Relaxed structures from a DFT study of these cases:
- the reaction Zn(THF)* + THF(g) → Zn(THF)2* at a top Zn atom (originally bonded to 4 F and 1 O) on fluorinated wurtzite ZnO(10-10), with 11.9 F per nm²
- the reaction Zn(THF)2* + 2 F* → Zn vacancy + ZnF2(THF)2(g) at a top Zn atom (originally bonded to 4 F and 1 O) on fluorinated wurtzite ZnO(10-10), with 11.9 F per nm²
- the reaction Zn* + 2 F* → Zn vacancy + ZnF2(g) at a top Zn atom (originally bonded to 4 F and 1 O) on fluorinated wurtzite ZnO(10-10), with 11.9 F per nm²
- the reaction Zn* + 2 F* + 2 THF(g) → Zn vacancy + ZnF2(THF)2(g) at a top Zn atom (originally bonded to 4 F and 1 O) on fluorinated wurtzite ZnO(10-10), with 11.9 F per nm²
- a top Zn atom (originally bonded to 4 F and 1 O) carrying 1 THF on fluorinated wurtzite ZnO(10-10), with 11.9 F per nm²
- a top Zn atom (originally bonded to 4 F and 1 O) carrying 2 THF on fluorinated wurtzite ZnO(10-10), with 11.9 F per nm²

They can include metastable forms and reference structures, such as a clean host or a free molecule. Learned potentials proposed many of the starting structures, and made any amorphous part.

A slab (C8F32H16O50Zn64), relaxed in r2SCAN+rVV10 with the first 72 atoms held:
170
Lattice="12.232 0 0 -5.4269 10.9622 0 0 0 32.5" pbc="T T F"
F 7.604 2.604 6
F 3.189 5.344 6
F -1.225 8.085 6
F 6.592 10.825 6
F 5.708 0.108 6.566
F 1.293 2.848 6.566
F 9.11 5.589 6.566
F 4.696 8.329 6.566
Zn 0.763 1.065 7.164
Zn 8.58 3.806 7.164
Zn 4.166 6.546 7.164
Zn -0.249 9.287 7.164
Zn 6.806 1.475 7.353
Zn 2.391 4.216 7.353
Zn -2.023 6.957 7.353
Zn 5.794 9.697 7.353
O 2.419 0.333 7.753
O 10.237 3.073 7.753
O 5.822 5.814 7.753
O 1.407 8.554 7.753
F 8.484 0.379 7.923
F 4.069 3.119 7.923
F -0.345 5.86 7.923
F 7.472 8.6 7.923
O 11.643 0.29 8.563
Zn 10.093 1.431 8.645
O 7.228 3.031 8.563
Zn 5.678 4.171 8.645
O 2.813 5.771 8.563
Zn 1.264 6.912 8.645
O -1.601 8.512 8.563
Zn -3.151 9.652 8.645
Zn 3.641 1.34 8.679
Zn -0.774 4.081 8.679
Zn 7.043 6.822 8.679
Zn 2.629 9.562 8.679
F 5.519 0.695 8.988
F 1.105 3.436 8.988
F 8.922 6.176 8.988
F 4.507 8.917 8.988
Zn 12.2 0.006 10.413
Zn 7.785 2.747 10.413
Zn 3.371 5.487 10.413
Zn -1.044 8.228 10.413
O 9.46 1.704 10.505
O 5.045 4.444 10.505
O 0.63 7.185 10.505
O -3.784 9.925 10.505
O 3.331 1.725 10.573
O -1.083 4.466 10.573
O 6.734 7.206 10.573
O 2.319 9.947 10.573
Zn 6.114 0.017 10.766
Zn 1.699 2.757 10.766
Zn -2.716 5.498 10.766
Zn 5.102 8.238 10.766
Zn 9.171 0.023 11.44
Zn 10.832 2.724 11.447
Zn 4.756 2.763 11.44
Zn 0.342 5.504 11.44
Zn 6.417 5.465 11.447
Zn -4.073 8.244 11.44
Zn 2.002 8.205 11.447
Zn -2.412 10.946 11.447
O 0.27 1.677 11.48
O 6.446 1.766 11.519
O 8.087 4.417 11.48
O 2.031 4.507 11.519
O -2.384 7.247 11.519
O 3.673 7.158 11.48
O -0.742 9.898 11.48
O 5.433 9.988 11.519
O 2.475 0.303 13.34
O 8.648 0.383 13.304
O 10.295 3.031 13.323
O 4.238 3.125 13.309
Zn 8.619 4.067 13.349
O 5.89 5.782 13.342
O -0.158 5.864 13.333
Zn 4.193 6.797 13.348
O 1.476 8.53 13.316
O 7.654 8.603 13.309
Zn 0.8 1.351 13.352
Zn 6.975 1.409 13.38
Zn 2.561 4.153 13.377
Zn -1.83 6.897 13.379
Zn -0.21 9.545 13.352
Zn 5.984 9.631 13.365
Zn 7.352 6.837 14.038
Zn 3.905 1.38 14.067
Zn -0.53 4.129 14.093
Zn 2.896 9.595 14.054
O 5.543 0.341 14.224
O 1.129 3.098 14.236
O 8.984 5.808 14.229
O 4.543 8.562 14.195
O 11.662 0.348 14.311
O 7.26 3.077 14.339
Zn 9.978 1.376 14.388
Zn 5.579 4.11 14.402
O 2.846 5.807 14.353
Zn 1.172 6.872 14.437
O -1.553 8.553 14.355
Zn -3.221 9.579 14.392
F 6.782 7.492 15.836
F 2.307 10.278 15.841
F 3.291 2.021 15.859
F -1.239 4.428 15.898
Zn 0.085 0.06 16.134
Zn 1.403 2.804 16.138
Zn 9.304 5.42 16.135
Zn 4.894 8.157 16.055
Zn 0.416 10.904 16.114
O 9.407 1.63 16.244
Zn 7.882 2.821 16.201
O 5.004 4.386 16.242
Zn 3.412 5.515 16.219
O 0.766 7.373 16.228
Zn -0.883 8.279 16.231
O -3.804 9.875 16.233
F 5.294 9.945 16.84
F 6.271 1.733 16.898
F -2.545 7.229 16.871
O 0.301 1.661 17.084
F 1.909 4.446 17.096
O 8.006 4.48 17.071
O 3.823 7.12 17.112
O -0.837 9.971 17.086
Zn 9.038 0.057 17.438
Zn 4.596 2.839 17.421
Zn 8.027 8.324 17.419
Zn 10.799 2.341 17.516
Zn 2.108 7.908 17.496
Zn 6.323 5.227 17.582
Zn -2.506 10.728 17.565
F 3.495 1.505 18.306
F 6.972 6.956 18.288
F 2.57 9.654 18.276
F -0.944 3.948 18.44
Zn 0.443 5.23 18.733
F 9.894 1.141 18.795
F 5.364 4.004 18.804
F -3.454 9.511 18.802
F 1.625 6.686 18.953
H 9.317 5.482 19.139
H -1.222 8.47 19.258
H 1.272 2.129 19.364
O -1.08 6.407 19.486
H 3.242 4.884 19.923
C -2.328 5.829 19.99
C -0.907 7.754 20.023
O 1.334 4.071 20.117
H -3.662 7.52 20.158
H 0.151 7.885 20.235
C 1.046 2.649 20.297
H 3.819 2.624 20.39
H -0.018 2.561 20.513
H -2.06 4.967 20.606
C 2.64 4.401 20.691
C -2.992 6.936 20.788
C 3.209 3.077 21.17
C -1.812 7.798 21.235
H 2.164 1.161 21.4
C 1.961 2.231 21.427
H 2.457 5.107 21.505
H -2.107 8.818 21.481
H 8.66 6.535 21.62
H 3.828 3.205 22.058
H -1.31 7.357 22.1
H 1.513 2.478 22.393

A slab (C8F32H16O50Zn64), relaxed in r2SCAN+rVV10 with the first 72 atoms held:
170
Lattice="12.232 0 0 -5.4269 10.9622 0 0 0 32.5" pbc="T T F"
F 7.604 2.604 6
F 3.189 5.344 6
F -1.225 8.085 6
F 6.592 10.825 6
F 5.708 0.108 6.566
F 1.293 2.848 6.566
F 9.11 5.589 6.566
F 4.696 8.329 6.566
Zn 0.763 1.065 7.164
Zn 8.58 3.806 7.164
Zn 4.166 6.546 7.164
Zn -0.249 9.287 7.164
Zn 6.806 1.475 7.353
Zn 2.391 4.216 7.353
Zn -2.023 6.957 7.353
Zn 5.794 9.697 7.353
O 2.419 0.333 7.753
O 10.237 3.073 7.753
O 5.822 5.814 7.753
O 1.407 8.554 7.753
F 8.484 0.379 7.923
F 4.069 3.119 7.923
F -0.345 5.86 7.923
F 7.472 8.6 7.923
O 11.643 0.29 8.563
Zn 10.093 1.431 8.645
O 7.228 3.031 8.563
Zn 5.678 4.171 8.645
O 2.813 5.771 8.563
Zn 1.264 6.912 8.645
O -1.601 8.512 8.563
Zn -3.151 9.652 8.645
Zn 3.641 1.34 8.679
Zn -0.774 4.081 8.679
Zn 7.043 6.822 8.679
Zn 2.629 9.562 8.679
F 5.519 0.695 8.988
F 1.105 3.436 8.988
F 8.922 6.176 8.988
F 4.507 8.917 8.988
Zn 12.2 0.006 10.413
Zn 7.785 2.747 10.413
Zn 3.371 5.487 10.413
Zn -1.044 8.228 10.413
O 9.46 1.704 10.505
O 5.045 4.444 10.505
O 0.63 7.185 10.505
O -3.784 9.925 10.505
O 3.331 1.725 10.573
O -1.083 4.466 10.573
O 6.734 7.206 10.573
O 2.319 9.947 10.573
Zn 6.114 0.017 10.766
Zn 1.699 2.757 10.766
Zn -2.716 5.498 10.766
Zn 5.102 8.238 10.766
Zn 9.171 0.023 11.44
Zn 10.832 2.724 11.447
Zn 4.756 2.763 11.44
Zn 0.342 5.504 11.44
Zn 6.417 5.465 11.447
Zn -4.073 8.244 11.44
Zn 2.002 8.205 11.447
Zn -2.412 10.946 11.447
O 0.27 1.677 11.48
O 6.446 1.766 11.519
O 8.087 4.417 11.48
O 2.031 4.507 11.519
O -2.384 7.247 11.519
O 3.673 7.158 11.48
O -0.742 9.898 11.48
O 5.433 9.988 11.519
O 2.486 0.299 13.331
O 8.638 0.343 13.329
Zn 0.814 1.345 13.347
O 10.28 3.001 13.297
O 4.258 3.151 13.306
Zn 8.636 4.076 13.345
O -0.184 5.836 13.342
O 5.874 5.817 13.325
O 1.448 8.446 13.347
O 7.665 8.633 13.309
Zn -0.198 9.53 13.346
Zn 6.998 1.422 13.371
Zn 2.587 4.186 13.374
Zn 4.176 6.835 13.362
Zn -1.841 6.898 13.38
Zn 5.983 9.65 13.373
Zn 3.936 1.38 13.997
Zn -0.506 4.068 14.038
Zn 7.314 6.881 14.035
Zn 2.855 9.562 14.069
O 5.567 0.337 14.189
O 1.172 3.099 14.217
O 8.941 5.835 14.21
O 4.543 8.593 14.217
O 11.679 0.359 14.324
O 7.274 3.088 14.329
Zn 9.984 1.362 14.392
Zn 5.606 4.141 14.385
O 2.833 5.836 14.369
O -1.547 8.552 14.362
Zn -3.218 9.599 14.419
Zn 1.115 6.81 14.522
F 3.372 1.906 15.815
F -1.429 4.251 15.758
F 6.751 7.572 15.83
F 2.041 9.862 15.876
Zn 5.77 0.033 16.1
Zn 1.535 2.79 16.112
Zn 9.238 5.444 16.097
Zn 4.897 8.292 16.112
Zn 0.12 0.178 16.17
O 9.413 1.667 16.225
Zn 7.855 2.816 16.199
O 5.11 4.502 16.217
Zn 3.528 5.645 16.209
Zn -0.903 8.272 16.232
O -3.803 9.94 16.252
O 0.582 7.061 16.399
F 6.199 1.804 16.845
F -2.604 7.242 16.817
F 5.393 10.025 16.948
O 0.237 1.842 17.012
O 3.639 7.319 17.041
F 2.513 4.153 17.078
O 8.085 4.435 17.136
O -0.817 9.949 17.07
Zn 10.843 2.783 17.397
Zn 4.46 2.974 17.395
Zn 2.052 8.309 17.399
Zn 8.007 8.368 17.42
Zn 9.295 0.346 17.627
Zn 6.405 5.191 17.611
Zn -2.464 10.72 17.609
F -0.868 4.509 18.148
F 3.478 1.522 18.279
Zn 0.135 6.19 18.273
F 6.937 6.978 18.257
F 2.808 9.966 18.316
F 10.038 1.668 18.812
F 5.328 4.053 18.796
F -3.44 9.491 18.812
F 0.973 7.876 18.896
H 9.183 5.617 19.012
H 1.179 3.199 19.064
H 3.45 5.68 19.262
O 1.434 5.219 19.521
O -1.414 6.774 19.539
C 1.291 3.827 19.947
C -2.526 5.914 19.92
C 2.682 5.767 20.035
H -1.447 8.779 20.039
H 3.31 3.083 20.106
H 2.503 6.816 20.256
H 8.247 7.444 20.322
H -2.124 5.016 20.4
H 0.379 3.769 20.545
C -1.246 7.832 20.539
C 2.547 3.522 20.748
C -3.344 6.755 20.874
H -0.213 7.815 20.876
C 3.001 4.898 21.231
H 4.061 4.928 21.479
H 8.263 6.14 21.522
H 2.345 2.823 21.559
C -2.258 7.519 21.628
H 2.423 5.221 22.101
H -2.628 8.428 22.103
H -1.811 6.885 22.397

A slab (C8F32H16O50Zn64), relaxed in r2SCAN+rVV10 with the first 72 atoms held:
170
Lattice="12.232 0 0 -5.4269 10.9622 0 0 0 32.5" pbc="T T F"
F 7.604 2.604 6
F 3.189 5.344 6
F -1.225 8.085 6
F 6.592 10.825 6
F 5.708 0.108 6.566
F 1.293 2.848 6.566
F 9.11 5.589 6.566
F 4.696 8.329 6.566
Zn 0.763 1.065 7.164
Zn 8.58 3.806 7.164
Zn 4.166 6.546 7.164
Zn -0.249 9.287 7.164
Zn 6.806 1.475 7.353
Zn 2.391 4.216 7.353
Zn -2.023 6.957 7.353
Zn 5.794 9.697 7.353
O 2.419 0.333 7.753
O 10.237 3.073 7.753
O 5.822 5.814 7.753
O 1.407 8.554 7.753
F 8.484 0.379 7.923
F 4.069 3.119 7.923
F -0.345 5.86 7.923
F 7.472 8.6 7.923
O 11.643 0.29 8.563
Zn 10.093 1.431 8.645
O 7.228 3.031 8.563
Zn 5.678 4.171 8.645
O 2.813 5.771 8.563
Zn 1.264 6.912 8.645
O -1.601 8.512 8.563
Zn -3.151 9.652 8.645
Zn 3.641 1.34 8.679
Zn -0.774 4.081 8.679
Zn 7.043 6.822 8.679
Zn 2.629 9.562 8.679
F 5.519 0.695 8.988
F 1.105 3.436 8.988
F 8.922 6.176 8.988
F 4.507 8.917 8.988
Zn 12.2 0.006 10.413
Zn 7.785 2.747 10.413
Zn 3.371 5.487 10.413
Zn -1.044 8.228 10.413
O 9.46 1.704 10.505
O 5.045 4.444 10.505
O 0.63 7.185 10.505
O -3.784 9.925 10.505
O 3.331 1.725 10.573
O -1.083 4.466 10.573
O 6.734 7.206 10.573
O 2.319 9.947 10.573
Zn 6.114 0.017 10.766
Zn 1.699 2.757 10.766
Zn -2.716 5.498 10.766
Zn 5.102 8.238 10.766
Zn 9.171 0.023 11.44
Zn 10.832 2.724 11.447
Zn 4.756 2.763 11.44
Zn 0.342 5.504 11.44
Zn 6.417 5.465 11.447
Zn -4.073 8.244 11.44
Zn 2.002 8.205 11.447
Zn -2.412 10.946 11.447
O 0.27 1.677 11.48
O 6.446 1.766 11.519
O 8.087 4.417 11.48
O 2.031 4.507 11.519
O -2.384 7.247 11.519
O 3.673 7.158 11.48
O -0.742 9.898 11.48
O 5.433 9.988 11.519
O 2.475 0.302 13.339
O 8.648 0.382 13.303
O 10.295 3.031 13.322
O 4.238 3.125 13.308
Zn 8.62 4.068 13.35
O 5.89 5.781 13.342
O -0.158 5.863 13.334
Zn 4.193 6.797 13.348
O 1.476 8.53 13.315
O 7.653 8.602 13.309
Zn 0.8 1.351 13.352
Zn 6.976 1.41 13.379
Zn 2.56 4.154 13.377
Zn -1.829 6.897 13.379
Zn -0.21 9.545 13.352
Zn 5.983 9.632 13.365
Zn 7.352 6.837 14.038
Zn 3.906 1.379 14.065
Zn -0.53 4.128 14.095
Zn 2.895 9.596 14.054
O 5.544 0.342 14.223
O 1.13 3.098 14.236
O 8.985 5.809 14.23
O 4.542 8.562 14.195
O 11.662 0.349 14.311
O 7.261 3.077 14.338
Zn 9.978 1.376 14.388
Zn 5.579 4.11 14.402
O 2.846 5.808 14.352
Zn 1.172 6.872 14.437
O -1.554 8.554 14.353
Zn -3.223 9.58 14.392
F 6.781 7.488 15.836
F 2.306 10.278 15.842
F 3.291 2.009 15.86
F -1.248 4.413 15.9
Zn 0.082 0.06 16.136
Zn 1.405 2.8 16.138
Zn 9.302 5.422 16.137
Zn 4.893 8.156 16.055
Zn 0.415 10.908 16.114
O 9.404 1.63 16.242
Zn 7.881 2.823 16.202
O 5.004 4.383 16.242
Zn 3.413 5.514 16.219
O 0.765 7.374 16.226
Zn -0.883 8.284 16.229
O -3.807 9.875 16.232
F 5.292 9.944 16.838
F 6.27 1.735 16.899
F -2.542 7.229 16.875
O 0.298 1.662 17.083
F 1.915 4.44 17.091
O 8.004 4.482 17.072
O 3.823 7.118 17.112
O -0.84 9.976 17.083
Zn 9.036 0.056 17.438
Zn 4.593 2.841 17.424
Zn 8.028 8.325 17.42
Zn 10.796 2.346 17.511
Zn 2.108 7.905 17.497
Zn 6.321 5.229 17.583
Zn -2.509 10.734 17.562
F 3.493 1.51 18.309
F 6.972 6.959 18.289
F 2.571 9.65 18.275
F -0.953 3.95 18.444
Zn 0.436 5.225 18.748
F 9.895 1.142 18.792
F 5.363 4.007 18.805
F -3.459 9.52 18.8
F 1.619 6.679 18.951
H 9.312 5.49 19.155
H -1.247 8.454 19.221
H 1.265 2.111 19.372
O -1.079 6.4 19.513
H 3.252 4.841 19.906
C -2.336 5.835 20.009
C -0.922 7.765 20.005
O 1.332 4.057 20.116
H -3.681 7.52 20.161
H 0.135 7.914 20.21
C 1.035 2.638 20.301
H 3.81 2.588 20.413
H -0.03 2.557 20.51
H -2.079 4.975 20.631
C 2.644 4.379 20.683
C -3 6.954 20.795
C 3.198 3.055 21.183
C -1.825 7.835 21.217
H 2.135 1.149 21.423
C 1.94 2.222 21.439
H -2.127 8.858 21.435
H 2.472 5.1 21.484
H 8.663 6.564 21.639
H 3.81 3.189 22.074
H -1.318 7.421 22.093
H 1.489 2.48 22.4

A slab (C8F32H16O50Zn64), relaxed in r2SCAN+rVV10 with the first 72 atoms held:
170
Lattice="12.232 0 0 -5.4269 10.9622 0 0 0 32.5" pbc="T T F"
F 7.604 2.604 6
F 3.189 5.344 6
F -1.225 8.085 6
F 6.592 10.825 6
F 5.708 0.108 6.566
F 1.293 2.848 6.566
F 9.11 5.589 6.566
F 4.696 8.329 6.566
Zn 0.763 1.065 7.164
Zn 8.58 3.806 7.164
Zn 4.166 6.546 7.164
Zn -0.249 9.287 7.164
Zn 6.806 1.475 7.353
Zn 2.391 4.216 7.353
Zn -2.023 6.957 7.353
Zn 5.794 9.697 7.353
O 2.419 0.333 7.753
O 10.237 3.073 7.753
O 5.822 5.814 7.753
O 1.407 8.554 7.753
F 8.484 0.379 7.923
F 4.069 3.119 7.923
F -0.345 5.86 7.923
F 7.472 8.6 7.923
O 11.643 0.29 8.563
Zn 10.093 1.431 8.645
O 7.228 3.031 8.563
Zn 5.678 4.171 8.645
O 2.813 5.771 8.563
Zn 1.264 6.912 8.645
O -1.601 8.512 8.563
Zn -3.151 9.652 8.645
Zn 3.641 1.34 8.679
Zn -0.774 4.081 8.679
Zn 7.043 6.822 8.679
Zn 2.629 9.562 8.679
F 5.519 0.695 8.988
F 1.105 3.436 8.988
F 8.922 6.176 8.988
F 4.507 8.917 8.988
Zn 12.2 0.006 10.413
Zn 7.785 2.747 10.413
Zn 3.371 5.487 10.413
Zn -1.044 8.228 10.413
O 9.46 1.704 10.505
O 5.045 4.444 10.505
O 0.63 7.185 10.505
O -3.784 9.925 10.505
O 3.331 1.725 10.573
O -1.083 4.466 10.573
O 6.734 7.206 10.573
O 2.319 9.947 10.573
Zn 6.114 0.017 10.766
Zn 1.699 2.757 10.766
Zn -2.716 5.498 10.766
Zn 5.102 8.238 10.766
Zn 9.171 0.023 11.44
Zn 10.832 2.724 11.447
Zn 4.756 2.763 11.44
Zn 0.342 5.504 11.44
Zn 6.417 5.465 11.447
Zn -4.073 8.244 11.44
Zn 2.002 8.205 11.447
Zn -2.412 10.946 11.447
O 0.27 1.677 11.48
O 6.446 1.766 11.519
O 8.087 4.417 11.48
O 2.031 4.507 11.519
O -2.384 7.247 11.519
O 3.673 7.158 11.48
O -0.742 9.898 11.48
O 5.433 9.988 11.519
O 2.486 0.3 13.328
O 8.635 0.341 13.327
Zn 0.814 1.347 13.348
O 10.279 3.002 13.293
O 4.258 3.152 13.306
Zn 8.637 4.081 13.348
O -0.182 5.837 13.344
O 5.873 5.817 13.324
O 1.449 8.445 13.347
O 7.662 8.631 13.308
Zn -0.197 9.53 13.346
Zn 6.997 1.424 13.372
Zn 2.586 4.187 13.376
Zn 4.175 6.836 13.363
Zn -1.841 6.896 13.382
Zn 5.981 9.649 13.372
Zn 3.936 1.38 13.996
Zn -0.506 4.068 14.037
Zn 7.311 6.881 14.041
Zn 2.853 9.562 14.072
O 5.568 0.337 14.19
O 1.172 3.1 14.219
O 8.939 5.839 14.215
O 4.542 8.593 14.218
O 11.677 0.36 14.318
O 7.274 3.09 14.329
Zn 9.981 1.361 14.385
Zn 5.607 4.142 14.386
O 2.834 5.837 14.372
O -1.545 8.552 14.359
Zn -3.218 9.597 14.411
Zn 1.116 6.812 14.525
F -1.458 4.235 15.742
F 3.373 1.896 15.815
F 6.743 7.56 15.841
F 2.04 9.86 15.88
Zn 5.769 0.036 16.102
Zn 1.537 2.789 16.114
Zn 9.232 5.452 16.108
Zn 4.891 8.292 16.115
Zn 0.118 0.168 16.161
O 9.408 1.66 16.219
Zn 7.855 2.818 16.199
O 5.117 4.509 16.219
Zn 3.533 5.649 16.211
Zn -0.904 8.275 16.231
O -3.801 9.936 16.239
O 0.585 7.069 16.401
F 6.199 1.807 16.846
F -2.601 7.248 16.822
F 5.392 10.024 16.948
O 0.245 1.828 17.006
O 3.635 7.321 17.049
F 2.525 4.147 17.076
O 8.088 4.431 17.142
O -0.82 9.952 17.074
Zn 10.847 2.77 17.369
Zn 4.463 2.983 17.397
Zn 2.048 8.313 17.41
Zn 8.008 8.374 17.421
Zn 9.295 0.347 17.628
Zn 6.414 5.197 17.616
Zn -2.469 10.74 17.591
F -0.787 4.484 18.094
F 3.48 1.533 18.28
Zn 0.156 6.187 18.272
F 6.961 6.979 18.278
F 2.811 9.968 18.32
F 10.035 1.682 18.802
F 5.333 4.062 18.798
F -3.456 9.528 18.794
F 0.965 7.879 18.91
H 1.205 3.199 19.086
H 3.482 5.675 19.265
H 8.917 5.911 19.292
O 1.464 5.224 19.519
O -1.415 6.712 19.537
H -2.093 4.788 19.923
H -1.225 8.748 19.859
C 1.314 3.838 19.961
C -2.474 5.804 19.981
C 2.71 5.775 20.033
H 3.33 3.088 20.143
H 2.531 6.827 20.24
C -1.32 7.845 20.457
H 0.398 3.791 20.555
C 2.564 3.539 20.774
H -3.403 8.264 20.769
H -0.416 7.713 21.057
C 3.02 4.921 21.241
C -2.582 7.772 21.291
C -2.825 6.267 21.38
H 4.079 4.949 21.496
H 2.355 2.852 21.594
H 8.382 6.009 21.644
H 2.438 5.256 22.104
H -2.154 5.811 22.112
H -2.452 8.246 22.264

A slab (C8F32H16O50Zn64), relaxed in r2SCAN+rVV10 with the first 72 atoms held:
170
Lattice="12.232 0 0 -5.4269 10.9622 0 0 0 32.5" pbc="T T F"
F 7.604 2.604 6
F 3.189 5.344 6
F -1.225 8.085 6
F 6.592 10.825 6
F 5.708 0.108 6.566
F 1.293 2.848 6.566
F 9.11 5.589 6.566
F 4.696 8.329 6.566
Zn 0.763 1.065 7.164
Zn 8.58 3.806 7.164
Zn 4.166 6.546 7.164
Zn -0.249 9.287 7.164
Zn 6.806 1.475 7.353
Zn 2.391 4.216 7.353
Zn -2.023 6.957 7.353
Zn 5.794 9.697 7.353
O 2.419 0.333 7.753
O 10.237 3.073 7.753
O 5.822 5.814 7.753
O 1.407 8.554 7.753
F 8.484 0.379 7.923
F 4.069 3.119 7.923
F -0.345 5.86 7.923
F 7.472 8.6 7.923
O 11.643 0.29 8.563
Zn 10.093 1.431 8.645
O 7.228 3.031 8.563
Zn 5.678 4.171 8.645
O 2.813 5.771 8.563
Zn 1.264 6.912 8.645
O -1.601 8.512 8.563
Zn -3.151 9.652 8.645
Zn 3.641 1.34 8.679
Zn -0.774 4.081 8.679
Zn 7.043 6.822 8.679
Zn 2.629 9.562 8.679
F 5.519 0.695 8.988
F 1.105 3.436 8.988
F 8.922 6.176 8.988
F 4.507 8.917 8.988
Zn 12.2 0.006 10.413
Zn 7.785 2.747 10.413
Zn 3.371 5.487 10.413
Zn -1.044 8.228 10.413
O 9.46 1.704 10.505
O 5.045 4.444 10.505
O 0.63 7.185 10.505
O -3.784 9.925 10.505
O 3.331 1.725 10.573
O -1.083 4.466 10.573
O 6.734 7.206 10.573
O 2.319 9.947 10.573
Zn 6.114 0.017 10.766
Zn 1.699 2.757 10.766
Zn -2.716 5.498 10.766
Zn 5.102 8.238 10.766
Zn 9.171 0.023 11.44
Zn 10.832 2.724 11.447
Zn 4.756 2.763 11.44
Zn 0.342 5.504 11.44
Zn 6.417 5.465 11.447
Zn -4.073 8.244 11.44
Zn 2.002 8.205 11.447
Zn -2.412 10.946 11.447
O 0.27 1.677 11.48
O 6.446 1.766 11.519
O 8.087 4.417 11.48
O 2.031 4.507 11.519
O -2.384 7.247 11.519
O 3.673 7.158 11.48
O -0.742 9.898 11.48
O 5.433 9.988 11.519
O 2.499 0.328 13.344
O 8.644 0.337 13.332
O 10.287 3.026 13.323
O 4.25 3.108 13.317
Zn 8.605 4.053 13.346
O -0.207 5.839 13.299
O 5.886 5.778 13.34
Zn 4.211 6.825 13.349
O 1.502 8.57 13.319
O 7.641 8.608 13.303
Zn 0.814 1.362 13.352
Zn 6.986 1.39 13.383
Zn 2.581 4.126 13.373
Zn -1.861 6.893 13.374
Zn -0.194 9.572 13.352
Zn 5.956 9.638 13.371
Zn 7.338 6.845 14.03
Zn 3.951 1.363 14.116
Zn -0.546 4.112 14.105
O 1.124 3.115 14.236
O 8.965 5.803 14.221
Zn 1.217 6.84 14.169
O 4.548 8.561 14.21
O 5.576 0.323 14.277
O 11.693 0.346 14.317
O 7.251 3.071 14.342
O 2.848 5.807 14.333
O -1.573 8.565 14.307
Zn 2.864 9.626 14.311
Zn 9.989 1.351 14.375
Zn 5.578 4.112 14.412
Zn -3.249 9.608 14.361
F 6.799 7.485 15.84
F 3.289 2.094 15.858
F -1.187 4.546 15.909
F 0.55 7.275 15.953
Zn 0.126 0.073 16.144
Zn 1.397 2.85 16.147
Zn 9.287 5.401 16.114
Zn 4.921 8.183 16.075
O 9.45 1.653 16.22
Zn 7.902 2.798 16.198
O 4.981 4.435 16.244
Zn 3.389 5.571 16.222
Zn -1.058 8.371 16.184
O -3.754 9.875 16.233
O 2.362 9.937 16.167
Zn 0.631 10.804 16.161
F 6.271 1.742 16.874
F -2.549 7.21 16.868
F 5.4 9.928 16.888
F 1.815 4.569 17.032
O 0.34 1.674 17.094
O 8.01 4.465 17.071
O 3.746 7.19 17.09
O -0.771 9.966 17.088
Zn 9.023 0.045 17.42
Zn 4.624 2.835 17.394
Zn 8.011 8.335 17.422
Zn 10.833 2.333 17.542
Zn 2.293 8.378 17.486
Zn 6.333 5.222 17.567
Zn -2.45 10.72 17.58
F 3.53 1.5 18.291
F 6.944 6.962 18.279
F -0.826 3.946 18.445
F 1.144 7.172 18.46
Zn 0.347 5.442 18.574
F 2.859 9.762 18.732
F 9.863 1.198 18.768
F 5.378 4 18.796
F -3.395 9.468 18.792
H 9.272 5.351 19.133
H 3.465 5.424 19.449
H 1.514 2.74 19.467
O -1.208 6.395 19.525
H -1.273 8.47 19.515
O 1.563 4.758 20.004
C -2.414 5.72 20.002
H 8.443 7.375 20.157
C -1.038 7.672 20.221
H 3.735 2.807 20.287
C 2.817 5.429 20.33
C 1.645 3.34 20.369
H 0.005 7.751 20.519
H -2.102 4.869 20.612
H 2.569 6.455 20.592
C -3.154 6.77 20.805
C 3.013 3.172 21.016
H 0.816 3.149 21.053
C -2.02 7.619 21.374
C 3.386 4.591 21.452
H 4.463 4.725 21.546
H 8.45 6.318 21.573
H -2.345 8.617 21.668
H 2.98 2.467 21.846
H -1.567 7.129 22.24
H 2.908 4.852 22.399
